Computed properties of BaCaPdO4 (P2/m)

BaCaPdO4 was derived from Mg2PdO4 (Cmmm; itself a constructed crystal) by replacing Mg by Ba, then replacing 50% of the Ba by Ca in an ordered pattern.

How was it computed?
HSE06: hybrid DFT, gave the structure
r2SCAN: meta-GGA DFT, relaxed for itself
B3LYP+SOC: hybrid DFT, relaxed for itself

Computing times, on virtual CPUs of a shared AMD EPYC server
Method | k-points | One run
HSE06 | 4×4×7 | 56 s on 2 CPUs
r2SCAN | 4×4×7 | 49 s on 1 CPU
r2SCAN+D3(BJ)-ATM | 4×4×7 | 22 s on 1 CPU
B3LYP+SOC | 3×3×5 | 2.1 min on 2 CPUs
One run is the wall time to compute the 7-atom cell from scratch, at fixed geometry with those k-points, plus any analysis of its bands, orbitals and charges, which differs between methods. Semilocal runs correct the energies, forces and stresses of B3LYP+SOC for a coarse k-mesh, and a single run's time leaves them out.

The B3LYP+SOC k-mesh misses a band edge, which was reached by a step of 0.17 eV along the r2SCAN bands. B3LYP is a global hybrid with parameters that were fitted to molecules.

Where are the atoms?
The crystal is monoclinic (P2/m). Its primitive cell in extended XYZ format, in Å:
7
Lattice="3.415 -4.5804 0 3.9591 5.0129 0 0 0 3.2672" pbc="T T T"
O 2.435 0.222 0
O 4.939 0.211 0
O 3.738 -1.82 1.634
O 3.636 2.252 1.634
Ca 1.98 2.506 0
Ba 1.707 -2.29 0
Pd 3.687 0.216 1.634

What does the calculation predict?
Property | Method and value
Band gap (eV) | HSE06 gives 2.32, r2SCAN gives 0.92, B3LYP+SOC gives 2.52
Formation energy (eV/atom) | HSE06 gives −1.793, r2SCAN gives −1.977
Volume per atom (Å³) | HSE06 gives 16.45, r2SCAN gives 16.63, B3LYP+SOC gives 17.02
Harmonic-mean electron mass (m_e) | r2SCAN gives 1.880

In HSE06 the gap is indirect.

What is known of its stability?
At 0 K, HSE06 finds no imaginary vibration at the zone centre. Its HSE06 energy of mixing from Ba2PdO4 and Ca2PdO4 in the Cmmm structure is −5 meV/atom.